Relaxed structures: Fm-3m YP(100) on C2/m NbTe2(10-1)

10 cells of YP(100) on 3 of NbTe2(10-1), with [001] along [010]; the film is strained by +4.0% and −4.2% in the plane and +0.2% along its normal. The learned potential PET-MAD placed the film on the substrate, for up to three pairs of terminations. DFT then relaxed up to 6 Å on each side of the interface, with the rest of the substrate held and the rest of the film rigid, and the same atoms of each slab alone.

The interface (27 Nb, 50 P, 54 Te and 50 Y atoms), relaxed in r2SCAN+rVV10:
181
Lattice="-11.0349 0 0 -3.6783 -14.5017 0 0 0 43.2" pbc="T T F"
Te -11.029 -10.627 7.517
Te -7.35 -10.627 7.517
Te -3.672 -10.627 7.517
Te -12.871 -13.501 8.887
Te -9.193 -13.501 8.887
Te -5.515 -13.501 8.887
Nb -12.869 -9.162 8.983
Nb -9.191 -9.162 8.983
Nb -5.512 -9.162 8.983
Te -11.029 -7.127 9.068
Te -7.351 -7.127 9.068
Te -3.673 -7.127 9.068
Nb -11.034 -11.775 10.178
Nb -7.356 -11.775 10.178
Nb -3.678 -11.775 10.178
Te -11.035 -1.78 10.858
Te -7.357 -1.78 10.858
Te -3.679 -1.78 10.858
Nb -12.874 -14.187 11.479
Nb -9.196 -14.187 11.479
Nb -5.518 -14.187 11.479
Te -12.872 -10.03 11.462
Te -9.194 -10.03 11.462
Te -5.516 -10.03 11.462
Te -9.193 -4.931 11.927
Te -5.515 -4.931 11.927
Te -1.837 -4.931 11.927
Te -11.034 -12.726 12.881
Te -7.355 -12.726 12.881
Te -3.677 -12.726 12.881
Nb -11.033 -3.44 13.304
Nb -7.355 -3.44 13.304
Nb -3.676 -3.44 13.304
Te -11.035 -7.638 13.427
Te -7.357 -7.638 13.427
Te -3.678 -7.638 13.427
Te -9.196 -1.358 13.889
Te -5.517 -1.358 13.889
Te -1.839 -1.358 13.889
Nb -9.196 -5.872 14.656
Nb -5.517 -5.872 14.656
Nb -1.839 -5.872 14.656
Te -12.874 -10.387 15.424
Te -9.196 -10.387 15.424
Te -5.517 -10.387 15.424
Te -11.039 -4.1 15.899
Te -7.355 -4.127 15.887
Te -3.674 -4.107 15.898
Nb -11.034 -8.29 16.026
Nb -7.351 -8.3 16.025
Nb -3.683 -8.304 16.024
Te -11.035 -13.57 16.397
Te -7.407 -13.577 16.43
Te -3.641 -13.574 16.423
Te -9.193 -6.784 17.413
Te -5.516 -6.78 17.419
Te -1.848 -6.785 17.413
Nb -5.524 -12.071 17.764
Nb -12.838 -12.042 17.811
Nb -9.243 -12.03 17.81
Te -9.125 -1.796 17.884
Te -5.572 -1.839 17.995
Te -1.842 -1.616 18.002
Te -7.354 -9.959 18.455
Te -3.685 -9.963 18.454
Te -11.042 -9.926 18.467
Nb -14.386 -14.37 19.123
Nb -11.017 -14.371 19.119
Nb -7.711 -14.367 19.13
Te -11.012 -4.625 20.15
Te -5.521 -12.795 20.331
Nb -9.114 -2.561 20.395
Nb -1.784 -2.633 20.388
Te -12.819 -12.572 20.484
Te -9.252 -12.55 20.488
Nb -5.605 -2.514 20.568
Te -7.366 -4.641 20.752
Te -3.699 -4.559 20.99
Te -11.02 -1.071 21.671
Te -3.641 -0.974 21.744
Te -7.408 -0.885 21.799
P -11.553 -10.987 24.421
P -6.041 -10.999 24.405
P -8.617 -8.112 24.39
P -3.1 -8.108 24.388
P -11.192 -5.219 24.411
Y -8.425 -5.215 24.433
P -5.681 -5.225 24.447
Y -2.929 -5.204 24.399
Y -11.729 -13.858 24.535
P -8.982 -13.867 24.496
Y -6.228 -13.891 24.485
P -14.489 -13.833 24.497
Y -8.799 -10.994 24.491
Y -3.277 -10.98 24.508
Y -11.375 -8.097 24.501
Y -5.859 -8.103 24.506
P -8.262 -2.362 24.53
P -2.71 -2.351 24.536
Y -5.488 -2.316 24.462
Y -11.007 -2.348 24.564
Y -14.499 -13.904 27.296
P -11.739 -13.903 27.308
Y -8.979 -13.91 27.287
P -6.221 -13.904 27.285
Y -11.554 -10.995 27.272
P -8.796 -10.997 27.282
Y -6.04 -11.004 27.264
P -3.28 -10.992 27.287
P -11.375 -8.104 27.278
Y -8.615 -8.096 27.259
P -5.857 -8.109 27.28
Y -3.099 -8.089 27.258
Y -11.196 -5.212 27.26
P -8.436 -5.216 27.273
Y -5.675 -5.202 27.261
P -2.918 -5.213 27.268
P -11.007 -2.301 27.322
Y -8.244 -2.311 27.296
P -5.49 -2.301 27.281
Y -2.738 -2.313 27.296
P -14.501 -13.905 30.115
Y -11.742 -13.905 30.115
P -8.983 -13.905 30.115
Y -6.225 -13.905 30.115
P -11.558 -11.005 30.115
Y -8.8 -11.005 30.115
P -6.041 -11.005 30.115
Y -3.282 -11.005 30.115
Y -11.374 -8.105 30.115
P -8.616 -8.105 30.115
Y -5.857 -8.105 30.115
P -3.098 -8.105 30.115
P -11.19 -5.204 30.115
Y -8.432 -5.204 30.115
P -5.673 -5.204 30.115
Y -2.914 -5.204 30.115
Y -11.007 -2.304 30.115
P -8.248 -2.304 30.115
Y -5.489 -2.304 30.115
P -2.73 -2.304 30.115
P -11.743 -13.904 32.933
P -6.226 -13.904 32.933
P -8.801 -11.003 32.933
P -3.283 -11.003 32.933
P -11.375 -8.103 32.933
P -5.858 -8.103 32.933
P -8.433 -5.203 32.933
P -2.915 -5.203 32.933
P -11.008 -2.302 32.933
P -5.49 -2.302 32.933
Y -14.501 -13.903 32.962
Y -8.984 -13.903 32.962
Y -11.559 -11.003 32.962
Y -6.041 -11.003 32.962
Y -8.616 -8.102 32.962
Y -3.099 -8.102 32.962
Y -11.191 -5.202 32.962
Y -5.674 -5.202 32.962
Y -8.248 -2.302 32.962
Y -2.731 -2.302 32.962
Y -11.742 -13.904 35.686
Y -6.224 -13.904 35.686
Y -8.799 -11.004 35.686
Y -3.282 -11.004 35.686
Y -11.374 -8.103 35.686
Y -5.857 -8.103 35.686
Y -8.431 -5.203 35.686
Y -2.914 -5.203 35.686
Y -11.006 -2.302 35.686
Y -5.489 -2.302 35.686
P -14.499 -13.903 35.811
P -8.982 -13.903 35.811
P -11.557 -11.003 35.811
P -6.039 -11.003 35.811
P -8.614 -8.103 35.811
P -3.097 -8.103 35.811
P -11.189 -5.202 35.811
P -5.671 -5.202 35.811
P -8.246 -2.302 35.811
P -2.729 -2.302 35.811

The slab of C2/m NbTe2(10-1) alone (27 Nb and 54 Te atoms), relaxed in r2SCAN+rVV10:
81
Lattice="-11.0349 0 0 -3.6783 -14.5017 0 0 0 28" pbc="T T F"
Te -11.029 -10.627 6.853
Te -7.35 -10.627 6.853
Te -3.672 -10.627 6.853
Te -12.871 -13.501 8.223
Te -9.193 -13.501 8.223
Te -5.515 -13.501 8.223
Nb -12.869 -9.162 8.319
Nb -9.191 -9.162 8.319
Nb -5.512 -9.162 8.319
Te -11.029 -7.127 8.404
Te -7.351 -7.127 8.404
Te -3.673 -7.127 8.404
Nb -11.034 -11.775 9.514
Nb -7.356 -11.775 9.514
Nb -3.678 -11.775 9.514
Te -11.035 -1.78 10.194
Te -7.357 -1.78 10.194
Te -3.679 -1.78 10.194
Nb -12.874 -14.187 10.815
Nb -9.196 -14.187 10.815
Nb -5.518 -14.187 10.815
Te -12.872 -10.03 10.798
Te -9.194 -10.03 10.798
Te -5.516 -10.03 10.798
Te -9.193 -4.931 11.263
Te -5.515 -4.931 11.263
Te -1.837 -4.931 11.263
Te -11.034 -12.726 12.217
Te -7.355 -12.726 12.217
Te -3.677 -12.726 12.217
Nb -11.033 -3.44 12.64
Nb -7.355 -3.44 12.64
Nb -3.676 -3.44 12.64
Te -11.035 -7.638 12.763
Te -7.357 -7.638 12.763
Te -3.678 -7.638 12.763
Te -9.196 -1.358 13.225
Te -5.517 -1.358 13.225
Te -1.839 -1.358 13.225
Nb -9.196 -5.872 13.993
Nb -5.517 -5.872 13.993
Nb -1.839 -5.872 13.993
Te -12.874 -10.387 14.761
Te -9.196 -10.387 14.761
Te -5.517 -10.387 14.761
Te -11.035 -4.105 15.232
Te -7.357 -4.101 15.234
Te -3.679 -4.101 15.234
Nb -11.037 -8.293 15.356
Nb -7.354 -8.296 15.357
Nb -3.678 -8.292 15.354
Te -11.041 -13.604 15.719
Te -7.349 -13.605 15.716
Te -3.676 -13.6 15.721
Te -9.196 -6.785 16.746
Te -5.518 -6.782 16.747
Te -1.841 -6.782 16.747
Nb -12.869 -12.089 17.114
Nb -9.194 -12.101 17.093
Nb -5.519 -12.093 17.112
Te -9.203 -1.753 17.289
Te -1.825 -1.751 17.291
Te -5.516 -1.732 17.319
Te -11.029 -9.989 17.744
Te -7.358 -9.99 17.747
Te -3.678 -9.997 17.734
Nb -11.097 -14.352 18.448
Nb -7.295 -14.355 18.449
Nb -3.674 -14.354 18.441
Te -11.035 -4.587 19.6
Te -7.358 -4.586 19.626
Te -3.678 -4.586 19.629
Te -9.194 -12.666 19.736
Te -12.885 -12.644 19.772
Te -5.503 -12.647 19.77
Nb -9.187 -2.541 19.778
Nb -5.508 -2.541 19.789
Nb -1.832 -2.54 19.779
Te -11.03 -0.973 21.141
Te -7.356 -0.973 21.141
Te -3.671 -0.972 21.142

The strained slab of Fm-3m YP(100) alone (50 P and 50 Y atoms), relaxed in r2SCAN+rVV10:
100
Lattice="-11.0349 0 0 -3.6783 -14.5017 0 0 0 25.6" pbc="T T F"
P -14.499 -13.903 7.096
P -8.981 -13.903 7.096
P -11.556 -11.003 7.096
P -6.038 -11.003 7.096
P -8.613 -8.103 7.096
P -3.096 -8.103 7.096
P -11.188 -5.202 7.096
P -5.67 -5.202 7.096
P -8.245 -2.302 7.096
P -2.728 -2.302 7.096
Y -11.74 -13.903 7.223
Y -6.223 -13.904 7.223
Y -8.797 -11.003 7.223
Y -3.28 -11.004 7.223
Y -11.372 -8.103 7.223
Y -5.855 -8.103 7.223
Y -8.429 -5.203 7.223
Y -2.912 -5.203 7.223
Y -11.004 -2.303 7.223
Y -5.487 -2.302 7.223
Y -14.499 -13.904 9.959
P -11.74 -13.904 9.974
Y -8.981 -13.904 9.959
P -6.223 -13.904 9.974
Y -11.556 -11.004 9.959
P -8.797 -11.004 9.974
Y -6.039 -11.004 9.959
P -3.28 -11.004 9.974
P -11.372 -8.103 9.974
Y -8.613 -8.104 9.959
P -5.855 -8.103 9.974
Y -3.096 -8.104 9.959
Y -11.188 -5.203 9.959
P -8.429 -5.203 9.974
Y -5.671 -5.203 9.959
P -2.912 -5.203 9.974
P -11.004 -2.303 9.974
Y -8.245 -2.303 9.959
P -5.487 -2.303 9.975
Y -2.728 -2.303 9.959
P -14.498 -13.905 12.801
Y -11.74 -13.905 12.801
P -8.981 -13.905 12.801
Y -6.222 -13.905 12.801
P -11.556 -11.004 12.801
Y -8.797 -11.004 12.801
P -6.038 -11.004 12.801
Y -3.28 -11.004 12.801
Y -11.372 -8.104 12.801
P -8.613 -8.104 12.801
Y -5.854 -8.104 12.801
P -3.096 -8.104 12.801
P -11.188 -5.204 12.801
Y -8.429 -5.204 12.801
P -5.67 -5.204 12.801
Y -2.912 -5.204 12.801
Y -11.004 -2.303 12.801
P -8.245 -2.303 12.801
Y -5.487 -2.303 12.801
P -2.728 -2.303 12.801
Y -14.499 -13.902 15.647
P -11.741 -13.903 15.619
Y -8.982 -13.902 15.647
P -6.223 -13.903 15.619
Y -11.556 -11.002 15.647
P -8.798 -11.003 15.619
Y -6.039 -11.002 15.647
P -3.281 -11.003 15.619
P -11.373 -8.102 15.619
Y -8.614 -8.102 15.647
P -5.855 -8.102 15.619
Y -3.096 -8.102 15.647
Y -11.189 -5.202 15.647
P -8.43 -5.202 15.619
Y -5.671 -5.202 15.647
P -2.913 -5.202 15.619
P -11.005 -2.302 15.619
Y -8.246 -2.301 15.647
P -5.488 -2.302 15.619
Y -2.728 -2.301 15.647
Y -11.739 -13.903 18.372
Y -6.222 -13.903 18.372
Y -8.797 -11.003 18.372
Y -3.279 -11.003 18.372
Y -11.372 -8.102 18.372
Y -5.854 -8.102 18.372
Y -8.429 -5.202 18.372
Y -2.912 -5.202 18.372
Y -11.004 -2.302 18.372
Y -5.486 -2.302 18.372
P -14.497 -13.903 18.497
P -8.979 -13.903 18.497
P -11.554 -11.002 18.497
P -6.037 -11.002 18.497
P -8.612 -8.102 18.497
P -3.094 -8.102 18.497
P -11.186 -5.202 18.497
P -5.669 -5.202 18.497
P -8.244 -2.301 18.497
P -2.726 -2.301 18.497
